Relaxed surfaces of YPtSb (F-43m)

Miller indices refer to the conventional cell with roughly a = 6.5 Å. A slab's termination, or an adsorbate's site, needn't be the most stable one. Unless it was free, the lattice is the bulk crystal's, which may come from another functional.

A (210) slab (10 Pt, 10 Sb and 10 Y atoms), relaxed in r2SCAN with the first 12 atoms held:
30
Lattice="6.5846 0 0 -3.2923 7.3618 0 0 0 29.2874" pbc="T T F"
Y 0 1.472 12.067
Sb 3.292 1.472 12.067
Pt 1.646 6.626 12.803
Sb 0 4.417 13.539
Y 3.292 4.417 13.539
Pt 1.646 2.209 14.276
Sb 0 0 15.012
Y 3.292 0 15.012
Pt -1.646 5.153 15.748
Y 0 2.945 16.484
Sb 3.292 2.945 16.484
Pt 4.938 0.736 17.22
Sb -0.09 7.298 7.611
Y 6.447 0.156 7.809
Pt 1.696 5.206 8.6
Y 3.376 2.83 9.047
Sb 0.055 2.975 9.068
Pt 1.615 0.732 9.922
Y 0.006 5.882 10.59
Sb 3.345 5.856 10.593
Pt 4.898 3.666 11.316
Sb 0.042 5.915 17.946
Y 3.294 5.878 17.965
Pt 1.602 3.693 18.653
Y 3.28 1.53 19.4
Sb 0.041 1.429 19.545
Pt -1.639 6.566 19.952
Y 0.093 4.492 20.857
Sb 3.233 4.635 21.107
Pt 4.91 2.582 21.239
